Relaxed structures: Hf2CSb

In Hf2CSb, every Hf atom was replaced by Zr or Nb. Each began in the structure of Hf2CSb, and the atoms and the lattice relaxed within its symmetry.

Hf2CSb (P63/mmc), relaxed in BLYP (VASP):
{"group": "P6_3/mmc", "cell": {"a": 3.49, "c": 13.875}, "sites": [["C", "2a", 0, 0, 0], ["Hf", "4f", "1/3", "2/3", 0.5861], ["Sb", "2c", "1/3", "2/3", 0.25]]}

Hf2CSb (P63/mmc), relaxed in LAK (VASP):
{"group": "P6_3/mmc", "cell": {"a": 3.442, "c": 13.814}, "sites": [["C", "2a", 0, 0, 0], ["Hf", "4f", "1/3", "2/3", 0.5865], ["Sb", "2c", "1/3", "2/3", 0.25]]}

Hf2CSb (P63/mmc), relaxed in OFR2 (VASP):
{"group": "P6_3/mmc", "cell": {"a": 3.404, "c": 13.602}, "sites": [["C", "2a", 0, 0, 0], ["Hf", "4f", "1/3", "2/3", 0.5875], ["Sb", "2c", "1/3", "2/3", 0.25]]}

Zr2CSb (P63/mmc), relaxed in PBEsol (our DFT code):
{"group": "P6_3/mmc", "cell": {"a": 3.403, "c": 13.953}, "sites": [["C", "2a", 0, 0, 0], ["Sb", "2c", "1/3", "2/3", 0.25], ["Zr", "4f", "1/3", "2/3", 0.5875]]}

Zr2CSb (P63/mmc), relaxed in BLYP (VASP):
{"group": "P6_3/mmc", "cell": {"a": 3.524, "c": 14.102}, "sites": [["C", "2a", 0, 0, 0], ["Sb", "2c", "1/3", "2/3", 0.25], ["Zr", "4f", "1/3", "2/3", 0.5867]]}

Zr2CSb (P63/mmc), relaxed in LAK (VASP):
{"group": "P6_3/mmc", "cell": {"a": 3.489, "c": 14.085}, "sites": [["C", "2a", 0, 0, 0], ["Sb", "2c", "1/3", "2/3", 0.25], ["Zr", "4f", "1/3", "2/3", 0.5872]]}

Zr2CSb (P63/mmc), relaxed in OFR2 (VASP):
{"group": "P6_3/mmc", "cell": {"a": 3.444, "c": 13.825}, "sites": [["C", "2a", 0, 0, 0], ["Sb", "2c", "1/3", "2/3", 0.25], ["Zr", "4f", "1/3", "2/3", 0.5883]]}

Nb2CSb (P63/mmc), relaxed in BLYP (VASP):
{"group": "P6_3/mmc", "cell": {"a": 3.463, "c": 13.121}, "sites": [["C", "2a", 0, 0, 0], ["Nb", "4f", "1/3", "2/3", 0.5836], ["Sb", "2c", "1/3", "2/3", 0.25]]}

Nb2CSb (P63/mmc), relaxed in LAK (VASP):
{"group": "P6_3/mmc", "cell": {"a": 3.41, "c": 13.035}, "sites": [["C", "2a", 0, 0, 0], ["Nb", "4f", "1/3", "2/3", 0.584], ["Sb", "2c", "1/3", "2/3", 0.25]]}

Nb2CSb (P63/mmc), held on the lattice of Hf2CSb, relaxed in r2SCAN (our DFT code):
{"group": "P6_3/mmc", "cell": {"a": 3.424, "c": 13.667}, "sites": [["C", "2a", 0, 0, 0], ["Nb", "4f", "1/3", "2/3", 0.5797], ["Sb", "2c", "1/3", "2/3", 0.25]]}

Nb2CSb (P63/mmc), held on the lattice of Hf2CSb, relaxed in PBEsol (our DFT code):
{"group": "P6_3/mmc", "cell": {"a": 3.375, "c": 13.718}, "sites": [["C", "2a", 0, 0, 0], ["Nb", "4f", "1/3", "2/3", 0.581], ["Sb", "2c", "1/3", "2/3", 0.25]]}

Nb2CSb (P63/mmc), held on the lattice of Hf2CSb, relaxed in BLYP (VASP):
{"group": "P6_3/mmc", "cell": {"a": 3.49, "c": 13.875}, "sites": [["C", "2a", 0, 0, 0], ["Nb", "4f", "1/3", "2/3", 0.579], ["Sb", "2c", "1/3", "2/3", 0.25]]}

Nb2CSb (P63/mmc), held on the lattice of Hf2CSb, relaxed in LAK (VASP):
{"group": "P6_3/mmc", "cell": {"a": 3.442, "c": 13.814}, "sites": [["C", "2a", 0, 0, 0], ["Nb", "4f", "1/3", "2/3", 0.5793], ["Sb", "2c", "1/3", "2/3", 0.25]]}

Nb2CSb (P63/mmc), held on the lattice of Hf2CSb, relaxed in OFR2 (VASP):
{"group": "P6_3/mmc", "cell": {"a": 3.404, "c": 13.602}, "sites": [["C", "2a", 0, 0, 0], ["Nb", "4f", "1/3", "2/3", 0.5811], ["Sb", "2c", "1/3", "2/3", 0.25]]}
